Relaxed structures: P63/mmc Tl(0001) on P63/m Si3N4(10-10)

9 cells of Tl(0001) on 4 of Si3N4(10-10), with [1-100] along [0001]; the film is strained by −3.5% and −4.2% in the plane and +4.5% along its normal. The learned potential PET-MAD placed the film on the substrate, for up to three pairs of terminations. DFT then relaxed up to 6 Å on each side of the interface, with the rest of the substrate held and the rest of the film rigid, and the same atoms of each slab alone.

The interface (N96Si72Tl45), relaxed in r2SCAN+rVV10:
213
Lattice="-5.8054 0 0 -2.9027 -15.1942 0 0 0 46.08" pbc="T T F"
N -6.529 -11.402 7.043
N -3.626 -11.402 7.043
N -6.529 -3.805 7.043
N -3.626 -3.805 7.043
N -6.533 -8.628 7.161
N -3.63 -8.628 7.161
Si -5.082 -7.828 7.222
Si -2.179 -7.828 7.222
N -3.63 -1.031 7.161
N -0.727 -1.031 7.161
Si -5.082 -0.231 7.222
Si -2.179 -0.231 7.222
N -7.983 -13.804 7.344
N -5.08 -13.804 7.344
N -5.08 -6.207 7.344
N -2.178 -6.207 7.344
Si -6.531 -12.862 7.749
Si -3.629 -12.862 7.749
Si -6.531 -5.265 7.749
Si -3.629 -5.265 7.749
Si -6.53 -10.186 8.116
Si -3.628 -10.186 8.116
Si -3.628 -2.588 8.116
Si -0.725 -2.588 8.116
N -5.079 -9.92 9.072
N -2.177 -9.92 9.072
N -5.079 -2.323 9.072
N -2.177 -2.323 9.072
N -6.531 -12.845 9.505
N -3.628 -12.845 9.505
N -6.531 -5.248 9.505
N -3.628 -5.248 9.505
Si -7.982 -12.785 10.448
Si -5.079 -12.785 10.448
Si -5.079 -5.188 10.448
Si -2.177 -5.188 10.448
Si -5.081 -9.795 10.808
Si -2.179 -9.795 10.808
Si -5.081 -2.198 10.808
Si -2.179 -2.198 10.808
N -6.533 -8.961 11.25
N -3.63 -8.961 11.25
N -3.63 -1.364 11.25
N -0.728 -1.364 11.25
N -7.983 -14.179 11.467
N -5.08 -14.179 11.467
N -5.08 -11.391 11.472
N -2.177 -11.391 11.472
N -5.08 -6.582 11.467
N -2.177 -6.582 11.467
N -5.08 -3.794 11.472
N -2.177 -3.794 11.472
Si -6.531 -14.979 11.959
Si -3.628 -14.979 11.959
Si -6.531 -7.382 11.959
Si -3.628 -7.382 11.959
Si -7.982 -11.611 13.195
Si -5.08 -11.611 13.195
Si -5.08 -4.014 13.195
Si -2.177 -4.014 13.195
N -6.531 -12.418 13.694
N -3.628 -12.418 13.694
N -6.531 -7.597 13.673
N -3.628 -7.597 13.673
N -6.531 -4.821 13.694
N -3.628 -4.821 13.694
N -3.628 0 13.673
N -0.726 0 13.673
N -5.08 -10.025 13.895
N -2.177 -10.025 13.895
N -5.08 -2.428 13.895
N -2.177 -2.428 13.895
Si -6.531 -9.189 14.344
Si -3.628 -9.189 14.344
Si -3.628 -1.592 14.344
Si -0.726 -1.592 14.344
Si -6.531 -13.817 14.717
Si -3.628 -13.817 14.717
Si -6.531 -6.22 14.717
Si -3.628 -6.22 14.717
N -7.983 -13.788 15.666
N -5.08 -13.788 15.666
N -5.08 -6.191 15.666
N -2.177 -6.191 15.666
N -6.531 -9.003 16.067
N -3.628 -9.003 16.067
N -3.628 -1.406 16.067
N -0.726 -1.406 16.067
Si -5.08 -8.974 17.016
Si -2.177 -8.974 17.016
Si -5.08 -1.377 17.016
Si -2.177 -1.377 17.016
Si -7.982 -13.602 17.389
Si -5.08 -13.602 17.389
Si -5.08 -6.005 17.389
Si -2.177 -6.005 17.389
N -6.531 -12.766 17.838
N -3.628 -12.766 17.838
N -6.531 -5.169 17.838
N -3.628 -5.169 17.838
N -5.08 -10.373 18.039
N -2.177 -10.373 18.039
N -5.08 -2.776 18.039
N -2.177 -2.776 18.039
N -5.08 -7.597 18.06
N -2.177 -7.597 18.06
N -5.08 0 18.06
N -2.177 0 18.06
Si -6.531 -11.18 18.538
Si -3.628 -11.18 18.538
Si -3.628 -3.583 18.538
Si -0.726 -3.583 18.538
Si -5.08 -7.812 19.774
Si -2.177 -7.812 19.774
Si -5.08 -0.215 19.774
Si -2.177 -0.215 19.774
N -6.53 -11.392 20.253
N -3.628 -11.392 20.255
N -6.531 -8.621 20.27
N -3.628 -8.62 20.271
N -3.629 -3.798 20.256
N -0.725 -3.799 20.253
N -3.628 -1.022 20.27
N -0.726 -1.022 20.267
N -7.98 -13.82 20.458
N -5.079 -13.82 20.458
N -5.08 -6.225 20.46
N -2.176 -6.225 20.459
Si -6.529 -12.989 20.919
Si -3.627 -12.991 20.916
Si -6.531 -5.396 20.924
Si -3.628 -5.397 20.927
Si -6.53 -10.014 21.299
Si -3.627 -10.014 21.303
Si -3.628 -2.418 21.299
Si -0.726 -2.418 21.294
N -5.084 -2.373 22.244
N -2.173 -2.373 22.245
N -5.08 -9.973 22.254
N -2.174 -9.973 22.254
N -6.528 -12.819 22.637
N -3.625 -12.828 22.635
N -6.531 -5.236 22.643
N -3.627 -5.245 22.646
Si -7.982 -12.761 23.591
Si -5.073 -12.762 23.592
Si -5.083 -5.163 23.604
Si -2.172 -5.162 23.609
Si -5.087 -9.923 23.995
Si -2.167 -9.922 23.995
Si -5.08 -2.329 23.985
Si -2.18 -2.332 23.986
N -3.629 -1.47 24.443
N -5.079 -14.25 24.533
N -7.97 -14.249 24.533
N -6.529 -9.052 24.476
N -3.627 -9.078 24.48
N -0.727 -1.461 24.489
N -5.071 -6.654 24.551
N -2.176 -6.657 24.554
N -7.979 -11.465 24.672
N -5.085 -11.467 24.671
N -5.089 -3.86 24.663
N -2.182 -3.861 24.669
Si -6.525 -15.057 25.022
Si -3.621 -15.024 25.038
Si -3.625 -7.452 25.033
Si -6.524 -7.432 25.053
Tl -6.534 -12.274 26.646
Tl -3.664 -4.155 26.554
Tl -3.632 -11.149 26.708
Tl -0.774 -2.739 27.069
Tl -6.603 -9.143 27.588
Tl -6.626 -5.94 27.59
Tl -3.646 -0.699 27.629
Tl -3.634 -14.501 27.698
Tl -3.706 -7.645 27.715
Tl -4.669 -12.66 30.137
Tl -4.61 -2.48 30.148
Tl -7.567 -10.96 30.279
Tl -4.629 -5.839 30.292
Tl -1.746 -4.181 30.343
Tl -7.564 -14.27 30.38
Tl -4.627 -9.298 30.351
Tl -1.746 -0.862 30.399
Tl -1.774 -7.573 30.453
Tl -3.845 -14.321 33.266
Tl -6.748 -12.632 33.266
Tl -3.845 -10.944 33.266
Tl -6.748 -9.256 33.266
Tl -3.845 -7.568 33.266
Tl -6.748 -5.88 33.266
Tl -3.845 -4.191 33.266
Tl -0.943 -2.503 33.266
Tl -3.845 -0.815 33.266
Tl -7.715 -14.326 36.154
Tl -4.812 -12.638 36.154
Tl -7.715 -10.95 36.154
Tl -4.812 -9.261 36.154
Tl -1.909 -7.573 36.154
Tl -4.812 -5.885 36.154
Tl -1.909 -4.197 36.154
Tl -4.812 -2.508 36.154
Tl -1.909 -0.82 36.154
Tl -3.844 -14.322 39.044
Tl -6.747 -12.634 39.044
Tl -3.844 -10.945 39.044
Tl -6.747 -9.257 39.044
Tl -3.844 -7.569 39.044
Tl -6.747 -5.881 39.044
Tl -3.844 -4.193 39.044
Tl -0.942 -2.504 39.044
Tl -3.844 -0.816 39.044

The strained slab of P63/mmc Tl(0001) alone (Tl45), relaxed in r2SCAN+rVV10:
45
Lattice="-5.8054 0 0 -2.9027 -15.1942 0 0 0 25.6" pbc="T T F"
Tl -3.677 -14.318 7.023
Tl -6.576 -12.637 7.015
Tl -3.677 -10.942 7.01
Tl -6.581 -9.254 7.02
Tl -3.671 -7.565 7.027
Tl -6.577 -5.878 7.022
Tl -3.679 -4.192 7
Tl -0.776 -2.497 7.014
Tl -3.676 -0.815 7.018
Tl -7.538 -14.307 9.921
Tl -4.637 -12.615 9.912
Tl -7.542 -10.932 9.906
Tl -4.635 -9.243 9.915
Tl -1.73 -7.554 9.928
Tl -4.634 -5.863 9.917
Tl -1.735 -4.176 9.91
Tl -4.637 -2.49 9.912
Tl -1.734 -0.798 9.923
Tl -3.789 -14.308 12.822
Tl -6.692 -12.619 12.822
Tl -3.789 -10.931 12.822
Tl -6.692 -9.243 12.822
Tl -3.789 -7.554 12.822
Tl -6.692 -5.866 12.822
Tl -3.789 -4.178 12.822
Tl -0.887 -2.49 12.822
Tl -3.789 -0.802 12.822
Tl -7.659 -14.313 15.71
Tl -4.756 -12.625 15.71
Tl -7.659 -10.936 15.71
Tl -4.756 -9.248 15.71
Tl -1.853 -7.56 15.71
Tl -4.756 -5.872 15.71
Tl -1.853 -4.183 15.71
Tl -4.756 -2.495 15.71
Tl -1.853 -0.807 15.71
Tl -3.788 -14.309 18.6
Tl -6.691 -12.62 18.6
Tl -3.788 -10.932 18.6
Tl -6.691 -9.244 18.6
Tl -3.788 -7.556 18.6
Tl -6.691 -5.868 18.6
Tl -3.788 -4.179 18.6
Tl -0.886 -2.491 18.6
Tl -3.788 -0.803 18.6
